TiTaMg2 (P4/mmm)

This crystal was modelled from TiTaIn2 (P4/mmm; itself a constructed crystal) by replacing In by Mg.

Method
We optimised the atoms and lattice with plane-wave r2SCAN in our DFT code, keeping the symmetry. For comparison we relaxed it with the hybrid HSE06 (our DFT code) and PBEsol (our DFT code).

Computing times, on virtual CPUs of a shared AMD EPYC server
Method | k-points | One run
r2SCAN (our DFT code) | 13×13×5 | 44 s on 1 CPU
r2SCAN (VASP) | 13×13×5 | not given
PBEsol (our DFT code) | 13×13×5 | 24 s on 1 CPU
SCAN+rVV10 (VASP) | 13×13×5 | not given
r2SCAN+rVV10 (our DFT code) | 13×13×5 | 40 s on 1 CPU
HSE06 (our DFT code) | 11×11×4 | 70 s on 6 CPUs
HISS (our DFT code) | 11×11×4 | 48 s on 6 CPUs
PBEsol+DMFT (w2dynamics) | 18×18×6 | not given
One run is the wall time to compute the 4-atom cell from scratch, at fixed geometry with those k-points, plus any analysis of its bands, orbitals and charges, which differs between methods. DMFT's k-points and times are for primitive cells, which can have fewer atoms, and one run covers its bands and all the iterations of its loop.

r2SCAN tends to overstate a metal's moments. The Fermi velocity is from interpolated bands, which at times puts it 10 to 20% too low. HSE06 tends to make a metal's bands too wide and its moments too large, so a GGA is often nearer to measurement. The density of states is a broadened average over interpolated bands, and can be 20% or more from the value at the Fermi level itself. Bulk TiTaMg2 was computed with parallel spins. At its relaxed geometry under PBEsol, one antiparallel start ends within 15 meV per magnetic atom, so the true order is left open. That test may not hold for r2SCAN, which finds much larger moments.

Structure
The crystal is tetragonal, P4/mmm (No. 123), with a = 2.837 Å, c = 9.517 Å. Its sites are Ti 1a (0, 0, 0); Mg 2h (1/2, 1/2, 0.253); Ta 1b (0, 0, 1/2).

Stability
At 0 K, PBEsol finds almost no stiffness against one strain, though HSE06 finds no imaginary vibration at the zone centre. In r2SCAN it is unstable against its elements.

Properties
Property | Method and value
Formation energy (eV/atom) | r2SCAN gives 0.260, PBEsol gives 0.308
Spin moment per atom (μB) | r2SCAN gives 0.28, HSE06 gives 0.44, PBEsol gives 0.21
Volume per atom (Å³) | r2SCAN gives 19.15, PBEsol gives 18.58
Density of states at E_F (states/eV per atom) | r2SCAN gives 0.83, HSE06 gives 0.64, PBEsol gives 1.09
Highest phonon at Γ (cm⁻¹) | PBEsol gives 270
Mean Fermi velocity (10⁵ m/s) | r2SCAN gives 3.4, PBEsol gives 2.9

It has no band gap in r2SCAN, and the states at the Fermi level are mainly Ta d and Ti d. It has none in HSE06 or HISS either. Dynamical mean-field theory (PBEsol+DMFT in w2dynamics; U = 3.7 eV and J = 0.57 eV on Ti d) describes the paramagnet at 600 K. Such results depend on U and J. The paramagnet is a metal whose quasiparticles are damped, so its mass enhancement is rough. It has a mass enhancement of 1.5 and unscreened d moments of up to 0.8 μB.